Relaxed structures from a DFT study of SiH2(NHtBu)2 adsorbed on Si(100)-(2×1), with one OH and one H on each dimer, and every OH on the same side of the row

They can include metastable forms and reference structures, such as a clean host or a free molecule. Learned potentials proposed many of the starting structures, and made any amorphous part.

A slab (C8H70N2O8Si113), relaxed in r2SCAN+rVV10 with the first 64 atoms held:
201
Lattice="15.3747 0 0 0 15.3747 0 0 0 35" pbc="T T F"
H 1.139 0 5.006
H 2.704 0 5.006
H 4.983 0 5.006
H 6.548 0 5.006
H 8.827 0 5.006
H 10.392 0 5.006
H 12.671 0 5.006
H 14.235 0 5.006
H 1.137 3.844 5
H 2.707 3.844 5
H 4.98 3.844 5
H 6.551 3.844 5
H 8.824 3.844 5
H 10.395 3.844 5
H 12.668 3.844 5
H 14.238 3.844 5
H 1.139 7.687 5.006
H 2.704 7.687 5.006
H 4.983 7.687 5.006
H 6.548 7.687 5.006
H 8.827 7.687 5.006
H 10.392 7.687 5.006
H 12.671 7.687 5.006
H 14.235 7.687 5.006
H 1.137 11.531 5
H 2.707 11.531 5
H 4.98 11.531 5
H 6.551 11.531 5
H 8.824 11.531 5
H 10.395 11.531 5
H 12.668 11.531 5
H 14.238 11.531 5
Si 0 0 5.928
Si 3.844 0 5.928
Si 7.687 0 5.928
Si 11.531 0 5.928
Si 0 3.844 5.928
Si 3.844 3.844 5.928
Si 7.687 3.844 5.928
Si 11.531 3.844 5.928
Si 0 7.687 5.928
Si 3.844 7.687 5.928
Si 7.687 7.687 5.928
Si 11.531 7.687 5.928
Si 0 11.531 5.928
Si 3.844 11.531 5.928
Si 7.687 11.531 5.928
Si 11.531 11.531 5.928
Si 0 1.922 7.287
Si 3.844 1.922 7.287
Si 7.687 1.922 7.287
Si 11.531 1.922 7.287
Si 0 5.766 7.287
Si 3.844 5.766 7.287
Si 7.687 5.766 7.287
Si 11.531 5.766 7.287
Si 0 9.609 7.287
Si 3.844 9.609 7.287
Si 7.687 9.609 7.287
Si 11.531 9.609 7.287
Si 0 13.453 7.287
Si 3.844 13.453 7.287
Si 7.687 13.453 7.287
Si 11.531 13.453 7.287
Si 1.922 1.955 8.643
Si 5.766 1.955 8.649
Si 9.609 1.955 8.645
Si 13.453 1.953 8.642
Si 1.924 5.734 8.645
Si 5.765 5.731 8.649
Si 9.608 5.732 8.646
Si 13.452 5.735 8.642
Si 1.922 9.639 8.642
Si 5.766 9.642 8.644
Si 9.609 9.64 8.644
Si 13.452 9.64 8.643
Si 1.924 13.423 8.642
Si 9.608 13.425 8.645
Si 13.452 13.418 8.638
Si 5.766 13.433 8.65
Si 1.926 0.002 9.918
Si 5.764 0.011 9.942
Si 9.604 0.004 9.927
Si 1.922 7.687 9.923
Si 5.764 7.688 9.922
Si 9.607 7.687 9.924
Si 13.449 7.687 9.921
Si 13.452 15.369 9.911
Si 1.929 3.843 10.083
Si 5.764 3.84 10.094
Si 9.604 3.842 10.087
Si 13.454 3.845 10.077
Si 1.921 11.53 10.074
Si 5.769 11.535 10.077
Si 9.612 11.531 10.077
Si 13.451 11.53 10.076
Si 3.844 7.675 11.245
Si 7.685 7.671 11.243
Si 11.529 7.672 11.244
Si 15.371 7.672 11.238
Si -0.001 15.35 11.224
Si 11.535 15.356 11.232
Si 3.834 0.009 11.259
Si 7.69 0.005 11.263
Si 0.003 3.837 11.471
Si 3.843 3.827 11.498
Si 7.686 3.828 11.497
Si 11.533 3.839 11.475
Si -0.002 11.527 11.47
Si 3.844 11.527 11.467
Si 7.692 11.528 11.474
Si 11.532 11.526 11.476
Si 0.002 1.802 12.691
Si 11.537 1.81 12.706
Si 3.845 5.857 12.736
Si 7.687 5.856 12.736
Si 11.531 5.854 12.734
Si 15.373 5.854 12.727
Si 3.839 9.511 12.719
Si 7.682 9.504 12.718
Si 11.524 9.503 12.723
Si 15.363 9.506 12.711
Si 0.002 13.541 12.723
Si 3.834 13.542 12.715
Si 7.701 13.543 12.73
Si 11.534 13.544 12.727
Si 3.829 1.816 12.777
Si 7.686 1.817 12.774
Si 13.46 1.211 13.926
Si 1.919 6.493 13.929
Si 5.766 6.48 13.947
Si 9.61 6.475 13.945
Si 13.455 6.474 13.942
Si 1.907 8.91 13.933
Si 5.756 8.903 13.945
Si 9.597 8.898 13.946
Si 13.444 8.897 13.944
Si 5.762 14.137 13.916
Si 1.921 14.152 13.941
Si 9.621 14.164 13.949
Si 13.458 14.163 13.935
Si 1.875 1.202 13.983
Si 5.758 1.189 13.999
Si 9.634 1.217 13.964
H 1.906 6.016 15.341
H 9.611 5.963 15.35
H 13.459 5.959 15.346
H 5.747 13.542 15.291
H 1.917 13.603 15.332
H 9.639 13.626 15.343
H 13.458 13.649 15.339
H 5.765 5.969 15.353
O 1.62 1.811 15.496
O 9.667 1.864 15.496
O 13.408 1.864 15.46
O 1.805 9.549 15.47
O 9.493 9.547 15.479
O 13.357 9.543 15.479
O 5.673 9.553 15.48
O 5.741 1.742 15.556
H 10.546 1.986 15.868
H 14.271 1.952 15.881
H 2.638 9.617 15.947
H 6.512 9.602 15.949
H 14.196 9.627 15.942
H 10.325 9.613 15.959
H 2.343 1.833 16.176
H 5.631 1.041 16.255
H 7.815 0.339 16.637
H 1.92 4.039 16.606
H 7.583 13.999 17.042
H 4.249 2.466 17.073
H 3.494 4.705 17.066
H 5.255 14.421 17.123
C 2.543 4.327 17.453
C 7.729 14.999 17.457
N 3.469 2.083 17.602
H 2.78 14.899 17.602
N 5.315 15.312 17.608
H 0.827 2.262 18.002
H 2.05 5.143 17.985
H 8.678 15.002 17.997
H 6.807 2.129 18.083
Si 3.762 0.472 18.182
C 2.771 3.14 18.383
C 6.582 15.369 18.393
C 6.766 1.417 18.91
C 1.428 2.586 18.854
H 6.387 13.362 19.19
H 4.582 3.959 19.25
H 0.875 3.355 19.396
H 7.699 1.491 19.471
H 1.559 1.737 19.53
H 5.953 1.703 19.583
C 3.612 3.583 19.583
C 6.531 14.38 19.559
H 3.645 0.429 19.664
H 3.107 4.382 20.13
H 7.463 14.406 20.127
H 5.711 14.617 20.24
H 3.78 2.756 20.275

A slab (C8H70N2O8Si113), relaxed in r2SCAN+rVV10 with the first 64 atoms held:
201
Lattice="15.3747 0 0 0 15.3747 0 0 0 35" pbc="T T F"
H 1.139 0 5.006
H 2.704 0 5.006
H 4.983 0 5.006
H 6.548 0 5.006
H 8.827 0 5.006
H 10.392 0 5.006
H 12.671 0 5.006
H 14.235 0 5.006
H 1.137 3.844 5
H 2.707 3.844 5
H 4.98 3.844 5
H 6.551 3.844 5
H 8.824 3.844 5
H 10.395 3.844 5
H 12.668 3.844 5
H 14.238 3.844 5
H 1.139 7.687 5.006
H 2.704 7.687 5.006
H 4.983 7.687 5.006
H 6.548 7.687 5.006
H 8.827 7.687 5.006
H 10.392 7.687 5.006
H 12.671 7.687 5.006
H 14.235 7.687 5.006
H 1.137 11.531 5
H 2.707 11.531 5
H 4.98 11.531 5
H 6.551 11.531 5
H 8.824 11.531 5
H 10.395 11.531 5
H 12.668 11.531 5
H 14.238 11.531 5
Si 0 0 5.928
Si 3.844 0 5.928
Si 7.687 0 5.928
Si 11.531 0 5.928
Si 0 3.844 5.928
Si 3.844 3.844 5.928
Si 7.687 3.844 5.928
Si 11.531 3.844 5.928
Si 0 7.687 5.928
Si 3.844 7.687 5.928
Si 7.687 7.687 5.928
Si 11.531 7.687 5.928
Si 0 11.531 5.928
Si 3.844 11.531 5.928
Si 7.687 11.531 5.928
Si 11.531 11.531 5.928
Si 0 1.922 7.287
Si 3.844 1.922 7.287
Si 7.687 1.922 7.287
Si 11.531 1.922 7.287
Si 0 5.766 7.287
Si 3.844 5.766 7.287
Si 7.687 5.766 7.287
Si 11.531 5.766 7.287
Si 0 9.609 7.287
Si 3.844 9.609 7.287
Si 7.687 9.609 7.287
Si 11.531 9.609 7.287
Si 0 13.453 7.287
Si 3.844 13.453 7.287
Si 7.687 13.453 7.287
Si 11.531 13.453 7.287
Si 1.925 1.954 8.646
Si 5.764 1.954 8.646
Si 9.611 1.955 8.644
Si 13.451 1.953 8.643
Si 1.926 5.734 8.646
Si 5.762 5.734 8.647
Si 9.611 5.735 8.644
Si 13.45 5.736 8.643
Si 1.923 9.64 8.645
Si 5.765 9.641 8.645
Si 9.61 9.641 8.643
Si 13.451 9.643 8.643
Si 1.928 13.425 8.646
Si 5.759 13.425 8.646
Si 9.615 13.422 8.642
Si 13.448 13.422 8.643
Si 1.941 0.003 9.929
Si 5.751 0.003 9.928
Si 9.623 0 9.919
Si 13.44 0 9.921
Si 1.925 7.687 9.924
Si 5.763 7.688 9.924
Si 9.61 7.689 9.922
Si 13.447 7.69 9.92
Si 1.934 3.842 10.085
Si 5.757 3.842 10.085
Si 9.612 3.844 10.081
Si 13.443 3.843 10.077
Si 1.925 11.532 10.079
Si 5.764 11.532 10.08
Si 9.614 11.531 10.077
Si 13.451 11.531 10.08
Si 7.687 7.67 11.239
Si 11.529 7.678 11.246
Si 15.371 7.672 11.233
Si 0 15.338 11.21
Si 7.691 15.342 11.21
Si 3.846 0.015 11.289
Si 11.531 0.004 11.269
Si 3.844 7.676 11.252
Si 3.847 3.825 11.509
Si 7.685 3.839 11.467
Si 11.529 3.834 11.492
Si 15.373 3.842 11.456
Si 0.001 11.523 11.472
Si 3.843 11.531 11.482
Si 7.692 11.524 11.469
Si 11.532 11.53 11.482
Si 0.002 1.801 12.654
Si 7.689 1.795 12.662
Si 3.853 5.855 12.741
Si 7.689 5.853 12.73
Si 11.531 5.859 12.733
Si 15.369 5.852 12.717
Si 3.836 9.509 12.731
Si 7.683 9.503 12.711
Si 11.525 9.506 12.73
Si 15.368 9.499 12.712
Si 0 13.539 12.723
Si 3.847 13.545 12.744
Si 7.69 13.54 12.716
Si 11.527 13.547 12.74
Si 3.861 1.829 12.821
Si 11.529 1.828 12.778
Si 1.875 1.203 13.946
Si 13.5 1.206 13.933
Si 1.916 6.471 13.921
Si 5.777 6.487 13.945
Si 9.609 6.474 13.944
Si 13.457 6.473 13.94
Si 1.904 8.891 13.945
Si 5.762 8.906 13.944
Si 9.593 8.897 13.946
Si 13.449 8.896 13.947
Si 5.779 14.149 13.943
Si 1.915 14.157 13.943
Si 9.6 14.164 13.943
Si 13.457 14.16 13.94
Si 5.841 1.202 13.992
Si 9.57 1.213 13.953
H 1.882 5.947 15.316
H 9.607 5.959 15.347
H 13.465 5.954 15.343
H 1.893 13.641 15.347
H 5.806 13.583 15.325
H 9.589 13.639 15.342
H 13.47 13.652 15.346
H 5.806 5.999 15.356
O 1.722 1.827 15.495
O 6.135 1.811 15.493
O 9.496 1.852 15.485
O 13.759 1.853 15.457
O 1.778 9.52 15.485
O 5.685 9.547 15.481
O 9.475 9.544 15.478
O 13.378 9.539 15.482
H 0.806 1.955 15.774
H 8.595 1.966 15.814
H 6.527 9.627 15.939
H 14.224 9.626 15.933
H 2.595 9.555 15.993
H 10.298 9.603 15.973
H 13.01 1.847 16.061
H 5.37 1.916 16.139
H 3.98 4.429 16.11
H 3.271 2.054 16.735
H 1.669 4.451 17
H 3.517 15.034 17.033
H 5.282 15.17 17.106
H 2.72 6.796 17.227
N 4.109 2.234 17.289
Si 4.425 3.94 17.441
H 5.88 4.135 17.636
C 4.366 15.222 17.697
C 1.385 4.523 18.053
H 0.386 4.96 18.093
C 2.388 6.812 18.266
H 1.396 7.27 18.302
C 4.231 1.216 18.363
H 4.393 14.427 18.445
H 1.339 3.515 18.469
H 6.364 1.549 18.564
H 2.091 1.036 18.659
N 3.713 4.794 18.748
C 2.37 5.388 18.838
H 3.077 7.44 18.836
C 5.474 1.51 19.196
C 2.987 1.233 19.254
H 4.369 5.263 19.357
H 2.88 2.206 19.737
H 5.381 2.461 19.725
H 5.616 0.725 19.94
H 3.055 0.464 20.027
C 1.957 5.435 20.308
H 0.976 5.902 20.423
H 1.917 4.429 20.728
H 2.676 6.02 20.888

A slab (C8H70N2O8Si113), relaxed in r2SCAN+rVV10 with the first 64 atoms held:
201
Lattice="15.3747 0 0 0 15.3747 0 0 0 35" pbc="T T F"
H 1.139 0 5.006
H 2.704 0 5.006
H 4.983 0 5.006
H 6.548 0 5.006
H 8.827 0 5.006
H 10.392 0 5.006
H 12.671 0 5.006
H 14.235 0 5.006
H 1.137 3.844 5
H 2.707 3.844 5
H 4.98 3.844 5
H 6.551 3.844 5
H 8.824 3.844 5
H 10.395 3.844 5
H 12.668 3.844 5
H 14.238 3.844 5
H 1.139 7.687 5.006
H 2.704 7.687 5.006
H 4.983 7.687 5.006
H 6.548 7.687 5.006
H 8.827 7.687 5.006
H 10.392 7.687 5.006
H 12.671 7.687 5.006
H 14.235 7.687 5.006
H 1.137 11.531 5
H 2.707 11.531 5
H 4.98 11.531 5
H 6.551 11.531 5
H 8.824 11.531 5
H 10.395 11.531 5
H 12.668 11.531 5
H 14.238 11.531 5
Si 0 0 5.928
Si 3.844 0 5.928
Si 7.687 0 5.928
Si 11.531 0 5.928
Si 0 3.844 5.928
Si 3.844 3.844 5.928
Si 7.687 3.844 5.928
Si 11.531 3.844 5.928
Si 0 7.687 5.928
Si 3.844 7.687 5.928
Si 7.687 7.687 5.928
Si 11.531 7.687 5.928
Si 0 11.531 5.928
Si 3.844 11.531 5.928
Si 7.687 11.531 5.928
Si 11.531 11.531 5.928
Si 0 1.922 7.287
Si 3.844 1.922 7.287
Si 7.687 1.922 7.287
Si 11.531 1.922 7.287
Si 0 5.766 7.287
Si 3.844 5.766 7.287
Si 7.687 5.766 7.287
Si 11.531 5.766 7.287
Si 0 9.609 7.287
Si 3.844 9.609 7.287
Si 7.687 9.609 7.287
Si 11.531 9.609 7.287
Si 0 13.453 7.287
Si 3.844 13.453 7.287
Si 7.687 13.453 7.287
Si 11.531 13.453 7.287
Si 1.921 1.954 8.644
Si 5.767 1.955 8.646
Si 9.608 1.956 8.646
Si 13.454 1.955 8.644
Si 1.919 5.736 8.643
Si 5.769 5.734 8.646
Si 9.606 5.735 8.646
Si 13.455 5.736 8.644
Si 1.921 9.642 8.643
Si 5.766 9.641 8.645
Si 9.608 9.64 8.644
Si 13.454 9.64 8.644
Si 1.916 13.421 8.641
Si 5.772 13.425 8.645
Si 9.604 13.425 8.645
Si 13.458 13.422 8.642
Si 1.908 -0.002 9.917
Si 5.781 0.003 9.927
Si 9.593 0.004 9.926
Si 13.465 0.001 9.92
Si 1.918 7.689 9.921
Si 5.766 7.688 9.925
Si 9.604 7.688 9.925
Si 13.451 7.689 9.924
Si 1.916 3.846 10.078
Si 5.776 3.844 10.085
Si 9.6 3.844 10.086
Si 13.459 3.845 10.081
Si 1.92 11.532 10.077
Si 5.767 11.532 10.079
Si 9.608 11.532 10.078
Si 13.456 11.531 10.078
Si 3.839 7.671 11.239
Si 11.528 7.67 11.242
Si 15.373 7.678 11.245
Si 3.839 15.337 11.208
Si 11.532 15.339 11.211
Si 0 0.005 11.267
Si 7.688 0.016 11.283
Si 7.684 7.675 11.251
Si 0.001 3.836 11.493
Si 3.844 3.846 11.461
Si 7.689 3.831 11.509
Si 11.531 3.845 11.465
Si 0.002 11.53 11.48
Si 3.842 11.527 11.472
Si 7.688 11.532 11.477
Si 11.533 11.521 11.47
Si 3.834 1.8 12.646
Si 11.527 1.8 12.66
Si 0.001 5.861 12.734
Si 3.841 5.856 12.731
Si 7.684 5.86 12.747
Si 11.53 5.854 12.735
Si 3.834 9.504 12.711
Si 7.68 9.511 12.725
Si 11.524 9.501 12.716
Si 15.369 9.507 12.727
Si 0.003 13.547 12.736
Si 3.845 13.541 12.725
Si 7.684 13.546 12.737
Si 11.532 13.536 12.719
Si 0 1.829 12.777
Si 7.677 1.831 12.814
Si 1.962 1.216 13.947
Si 9.655 1.186 13.948
Si 13.406 1.202 13.934
Si 1.923 6.478 13.945
Si 5.756 6.49 13.944
Si 9.611 6.481 13.948
Si 13.453 6.476 13.944
Si 1.916 8.902 13.948
Si 5.748 8.91 13.942
Si 9.6 8.903 13.947
Si 13.439 8.899 13.946
Si 9.615 14.144 13.939
Si 1.928 14.166 13.94
Si 5.761 14.164 13.942
Si 13.449 14.156 13.938
Si 5.686 1.216 13.963
H 1.925 5.96 15.348
H 13.452 5.961 15.347
H 1.925 13.643 15.341
H 5.754 13.635 15.339
H 9.634 13.629 15.341
H 13.437 13.648 15.344
H 5.73 5.998 15.354
H 9.623 5.975 15.354
O 5.385 1.837 15.461
O 9.798 1.778 15.508
O 13.151 1.841 15.461
O 2.048 1.852 15.482
O 13.327 9.547 15.478
O 1.832 9.554 15.479
O 5.632 9.56 15.473
O 9.51 9.551 15.479
H 10.714 1.872 15.802
H 2.951 2.027 15.779
H 2.671 9.633 15.943
H 6.459 9.643 15.957
H 10.346 9.628 15.95
H 14.151 9.606 15.971
H 6.134 1.766 16.146
H 13.898 1.828 16.067
H 6.72 3.973 16.178
H 8.476 3.782 16.312
H 8.167 1.471 16.8
C 7.561 3.987 16.872
H 3.859 13.215 16.963
H 4.764 0.334 17.091
N 7.306 1.605 17.331
H 7.638 4.99 17.297
H 7.599 14.461 17.427
H 2.496 15.299 17.486
N 5.109 0.032 17.996
C 7.365 2.95 17.978
H 5.207 3.155 18.032
C 4.122 13.137 18.02
Si 6.81 0.136 18.139
H 5.105 12.665 18.088
H 9.48 2.811 18.423
H 3.391 12.486 18.507
C 2.764 15.173 18.538
C 6.057 3.217 18.714
C 4.144 14.526 18.671
H 2.759 0.783 19.01
C 8.544 3.008 18.951
H 1.997 14.553 19.008
H 6.082 4.217 19.15
H 8.615 3.996 19.411
H 5.896 2.499 19.521
H 7.171 0.084 19.579
H 8.431 2.267 19.745
C 4.505 14.395 20.148
H 5.458 13.88 20.286
H 4.578 0.004 20.616
H 3.737 13.819 20.666

A slab (C8H70N2O8Si113), relaxed in r2SCAN+rVV10 with the first 64 atoms held:
201
Lattice="15.3747 0 0 0 15.3747 0 0 0 35" pbc="T T F"
H 1.139 0 5.006
H 2.704 0 5.006
H 4.983 0 5.006
H 6.548 0 5.006
H 8.827 0 5.006
H 10.392 0 5.006
H 12.671 0 5.006
H 14.235 0 5.006
H 1.137 3.844 5
H 2.707 3.844 5
H 4.98 3.844 5
H 6.551 3.844 5
H 8.824 3.844 5
H 10.395 3.844 5
H 12.668 3.844 5
H 14.238 3.844 5
H 1.139 7.687 5.006
H 2.704 7.687 5.006
H 4.983 7.687 5.006
H 6.548 7.687 5.006
H 8.827 7.687 5.006
H 10.392 7.687 5.006
H 12.671 7.687 5.006
H 14.235 7.687 5.006
H 1.137 11.531 5
H 2.707 11.531 5
H 4.98 11.531 5
H 6.551 11.531 5
H 8.824 11.531 5
H 10.395 11.531 5
H 12.668 11.531 5
H 14.238 11.531 5
Si 0 0 5.928
Si 3.844 0 5.928
Si 7.687 0 5.928
Si 11.531 0 5.928
Si 0 3.844 5.928
Si 3.844 3.844 5.928
Si 7.687 3.844 5.928
Si 11.531 3.844 5.928
Si 0 7.687 5.928
Si 3.844 7.687 5.928
Si 7.687 7.687 5.928
Si 11.531 7.687 5.928
Si 0 11.531 5.928
Si 3.844 11.531 5.928
Si 7.687 11.531 5.928
Si 11.531 11.531 5.928
Si 0 1.922 7.287
Si 3.844 1.922 7.287
Si 7.687 1.922 7.287
Si 11.531 1.922 7.287
Si 0 5.766 7.287
Si 3.844 5.766 7.287
Si 7.687 5.766 7.287
Si 11.531 5.766 7.287
Si 0 9.609 7.287
Si 3.844 9.609 7.287
Si 7.687 9.609 7.287
Si 11.531 9.609 7.287
Si 0 13.453 7.287
Si 3.844 13.453 7.287
Si 7.687 13.453 7.287
Si 11.531 13.453 7.287
Si 1.92 1.955 8.644
Si 5.768 1.954 8.647
Si 9.607 1.954 8.646
Si 13.455 1.956 8.642
Si 1.92 5.734 8.645
Si 5.768 5.734 8.646
Si 9.606 5.734 8.646
Si 13.455 5.736 8.643
Si 1.921 9.64 8.643
Si 5.767 9.641 8.645
Si 9.608 9.64 8.644
Si 13.454 9.64 8.643
Si 1.917 13.423 8.643
Si 5.771 13.425 8.646
Si 9.604 13.424 8.645
Si 13.458 13.42 8.641
Si 1.909 0.002 9.921
Si 5.779 0.003 9.928
Si 9.589 0.001 9.926
Si 13.47 0 9.915
Si 1.92 7.688 9.923
Si 5.765 7.688 9.925
Si 9.607 7.687 9.924
Si 13.451 7.688 9.924
Si 1.919 3.844 10.082
Si 5.774 3.843 10.086
Si 9.599 3.843 10.084
Si 13.461 3.846 10.079
Si 1.92 11.53 10.077
Si 5.768 11.532 10.081
Si 9.607 11.532 10.079
Si 13.456 11.53 10.078
Si 3.841 7.67 11.244
Si 7.686 7.674 11.247
Si 11.528 7.67 11.244
Si 15.373 7.675 11.243
Si 3.841 15.347 11.213
Si 11.535 15.34 11.199
Si -0.001 0.003 11.268
Si 7.683 0.008 11.286
Si 0.001 3.834 11.492
Si 3.846 3.84 11.47
Si 7.687 3.826 11.506
Si 11.532 3.847 11.46
Si 0.001 11.53 11.479
Si 3.842 11.524 11.47
Si 7.689 11.534 11.483
Si 11.533 11.52 11.469
Si 11.531 1.799 12.645
Si 3.841 1.799 12.671
Si 0.002 5.859 12.733
Si 3.844 5.853 12.734
Si 7.687 5.857 12.739
Si 11.531 5.853 12.736
Si 3.836 9.504 12.718
Si 7.681 9.507 12.722
Si 11.524 9.502 12.721
Si 15.369 9.505 12.723
Si 0.004 13.545 12.739
Si 3.841 13.542 12.713
Si 11.534 13.541 12.707
Si -0.001 1.827 12.777
Si 7.669 1.825 12.809
Si 7.682 13.545 12.753
Si 9.656 1.212 13.933
Si 13.402 1.202 13.931
Si 1.924 6.475 13.945
Si 5.764 6.482 13.944
Si 9.61 6.477 13.948
Si 13.454 6.475 13.944
Si 1.912 8.898 13.947
Si 5.753 8.903 13.944
Si 9.598 8.902 13.949
Si 13.442 8.898 13.946
Si 1.931 14.162 13.941
Si 5.745 14.151 13.95
Si 9.626 14.158 13.933
Si 13.446 14.157 13.935
Si 1.955 1.21 13.953
Si 5.695 1.205 13.992
H 1.921 5.96 15.348
H 13.454 5.96 15.348
H 1.943 13.637 15.34
H 5.691 13.585 15.33
H 9.682 13.609 15.319
H 13.424 13.648 15.342
H 5.758 5.982 15.352
H 9.615 5.964 15.352
O 2.014 1.847 15.488
O 5.427 1.829 15.493
O 13.139 1.844 15.456
O 9.802 1.885 15.461
O 1.816 9.545 15.479
O 5.654 9.549 15.478
O 13.343 9.545 15.48
O 9.502 9.554 15.481
H 2.91 1.941 15.835
H 10.718 1.975 15.757
H 2.651 9.623 15.953
H 6.488 9.625 15.953
H 10.335 9.626 15.957
H 14.175 9.61 15.959
H 13.889 1.849 16.058
H 6.177 1.774 16.159
H 7.734 14.753 16.421
H 8.285 1.861 16.747
H 6.199 3.993 16.794
H 7.952 4.226 16.775
H 10.12 15.157 17.135
N 7.477 1.674 17.344
C 7.085 4.074 17.425
H 9.355 12.759 17.515
Si 7.342 15.358 17.722
H 6.98 4.955 18.061
H 5.93 15.057 18.052
H 11.512 14.855 18.17
C 10.47 15.18 18.17
C 7.266 2.813 18.271
H 10.425 0.836 18.528
H 5.149 2.385 18.451
H 10.764 12.466 18.548
C 9.73 12.82 18.538
H 9.379 3.168 18.606
N 8.233 14.716 19.04
C 6.011 2.558 19.098
C 9.633 14.261 19.057
C 8.476 2.983 19.194
H 9.133 12.149 19.16
H 5.8 3.422 19.73
H 7.678 14.246 19.742
H 6.133 1.69 19.75
H 8.63 2.083 19.791
H 8.333 3.831 19.867
C 10.144 14.328 20.495
H 11.179 13.985 20.557
H 10.092 15.351 20.871
H 9.54 13.692 21.148

A slab (C8H70N2O8Si113), relaxed in r2SCAN+rVV10 with the first 64 atoms held:
201
Lattice="15.3747 0 0 0 15.3747 0 0 0 35" pbc="T T F"
H 1.139 0 5.006
H 2.704 0 5.006
H 4.983 0 5.006
H 6.548 0 5.006
H 8.827 0 5.006
H 10.392 0 5.006
H 12.671 0 5.006
H 14.235 0 5.006
H 1.137 3.844 5
H 2.707 3.844 5
H 4.98 3.844 5
H 6.551 3.844 5
H 8.824 3.844 5
H 10.395 3.844 5
H 12.668 3.844 5
H 14.238 3.844 5
H 1.139 7.687 5.006
H 2.704 7.687 5.006
H 4.983 7.687 5.006
H 6.548 7.687 5.006
H 8.827 7.687 5.006
H 10.392 7.687 5.006
H 12.671 7.687 5.006
H 14.235 7.687 5.006
H 1.137 11.531 5
H 2.707 11.531 5
H 4.98 11.531 5
H 6.551 11.531 5
H 8.824 11.531 5
H 10.395 11.531 5
H 12.668 11.531 5
H 14.238 11.531 5
Si 0 0 5.928
Si 3.844 0 5.928
Si 7.687 0 5.928
Si 11.531 0 5.928
Si 0 3.844 5.928
Si 3.844 3.844 5.928
Si 7.687 3.844 5.928
Si 11.531 3.844 5.928
Si 0 7.687 5.928
Si 3.844 7.687 5.928
Si 7.687 7.687 5.928
Si 11.531 7.687 5.928
Si 0 11.531 5.928
Si 3.844 11.531 5.928
Si 7.687 11.531 5.928
Si 11.531 11.531 5.928
Si 0 1.922 7.287
Si 3.844 1.922 7.287
Si 7.687 1.922 7.287
Si 11.531 1.922 7.287
Si 0 5.766 7.287
Si 3.844 5.766 7.287
Si 7.687 5.766 7.287
Si 11.531 5.766 7.287
Si 0 9.609 7.287
Si 3.844 9.609 7.287
Si 7.687 9.609 7.287
Si 11.531 9.609 7.287
Si 0 13.453 7.287
Si 3.844 13.453 7.287
Si 7.687 13.453 7.287
Si 11.531 13.453 7.287
Si 1.923 1.955 8.645
Si 5.765 1.955 8.648
Si 9.609 1.957 8.644
Si 13.452 1.956 8.641
Si 1.922 5.734 8.645
Si 5.766 5.732 8.648
Si 9.607 5.734 8.646
Si 13.454 5.737 8.643
Si 1.922 9.64 8.643
Si 5.766 9.642 8.645
Si 9.609 9.64 8.643
Si 13.452 9.639 8.643
Si 1.921 13.423 8.643
Si 5.768 13.429 8.648
Si 9.606 13.425 8.644
Si 13.454 13.418 8.639
Si 1.922 0.001 9.922
Si 5.769 0.007 9.935
Si 9.6 0.005 9.922
Si 1.921 7.688 9.924
Si 5.765 7.688 9.923
Si 9.607 7.688 9.923
Si 13.452 7.688 9.925
Si 13.454 15.373 9.909
Si 1.925 3.843 10.084
Si 5.768 3.842 10.091
Si 9.602 3.843 10.086
Si 13.457 3.847 10.078
Si 1.922 11.53 10.076
Si 5.768 11.534 10.079
Si 9.611 11.531 10.076
Si 13.451 11.528 10.076
Si 0 7.675 11.246
Si 3.843 7.669 11.243
Si 7.686 7.675 11.245
Si 11.529 7.67 11.243
Si 11.532 15.346 11.221
Si 3.84 15.362 11.247
Si 15.369 15.367 11.233
Si 7.691 0.017 11.263
Si 0.002 3.84 11.48
Si 3.845 3.832 11.488
Si 7.686 3.829 11.501
Si 11.533 3.843 11.468
Si 3.844 11.526 11.473
Si 7.692 11.53 11.474
Si 11.531 11.525 11.476
Si 15.373 11.523 11.47
Si 3.843 1.806 12.734
Si 11.531 1.805 12.677
Si 15.369 1.815 12.724
Si 0.003 5.858 12.736
Si 3.845 5.855 12.738
Si 7.687 5.858 12.736
Si 11.531 5.854 12.735
Si 3.839 9.504 12.715
Si 7.682 9.508 12.722
Si 11.524 9.502 12.719
Si 15.369 9.506 12.725
Si 3.837 13.538 12.733
Si 11.529 13.542 12.728
Si 15.367 13.545 12.709
Si 7.699 13.552 12.718
Si 7.68 1.823 12.789
Si 13.431 1.209 13.927
Si 1.924 6.48 13.949
Si 5.767 6.478 13.948
Si 9.61 6.475 13.946
Si 13.454 6.475 13.944
Si 1.917 8.905 13.947
Si 5.754 8.901 13.943
Si 9.599 8.897 13.947
Si 13.44 8.898 13.946
Si 5.774 14.148 13.925
Si 1.903 14.153 13.929
Si 9.613 14.17 13.944
Si 13.454 14.162 13.932
Si 1.907 1.205 13.952
Si 5.739 1.205 14.013
Si 9.643 1.222 13.957
H 13.453 5.961 15.348
H 5.812 13.529 15.287
H 1.849 13.598 15.314
H 9.613 13.636 15.342
H 13.462 13.647 15.336
H 1.921 5.967 15.353
H 5.767 5.968 15.353
H 9.61 5.962 15.35
O 5.616 1.816 15.536
O 1.784 1.852 15.482
O 9.725 1.871 15.484
O 13.281 1.863 15.456
O 9.504 9.547 15.48
O 13.337 9.546 15.48
O 1.846 9.565 15.479
O 5.654 9.556 15.476
H 10.619 1.993 15.822
H 2.698 9.696 15.908
H 2.6 1.877 15.993
H 14.094 1.928 15.966
H 6.487 9.605 15.957
H 10.338 9.609 15.956
H 14.167 9.617 15.96
H 3.688 14.856 16.238
H 5.745 1.184 16.292
H 3.936 12.368 16.563
H 6.161 14.578 16.974
H 1.525 12.493 17.27
H 7.841 1.578 17.43
H 8.397 15.28 17.412
H 4.184 10.899 17.507
C 4.198 11.989 17.554
N 5.737 15.277 17.579
Si 4.009 15.101 17.667
H 5.222 12.294 17.786
C 7.983 0.692 18.049
H 3.434 1.02 18.108
H 1.705 10.985 18.181
C 1.798 12.072 18.239
C 3.224 12.484 18.62
C 6.67 0.239 18.683
N 3.311 13.95 18.719
H 8.724 0.923 18.818
H 5.847 2.234 18.877
H 1.084 12.433 18.983
H 7.331 13.568 18.983
H 2.693 14.319 19.429
C 6.072 1.373 19.509
C 6.91 14.389 19.569
H 3.491 10.785 19.948
H 5.153 1.06 20.01
C 3.588 11.872 19.974
H 5.972 14.05 20.012
H 4.615 12.122 20.246
H 6.782 1.683 20.277
H 7.612 14.623 20.373
H 2.926 12.251 20.756
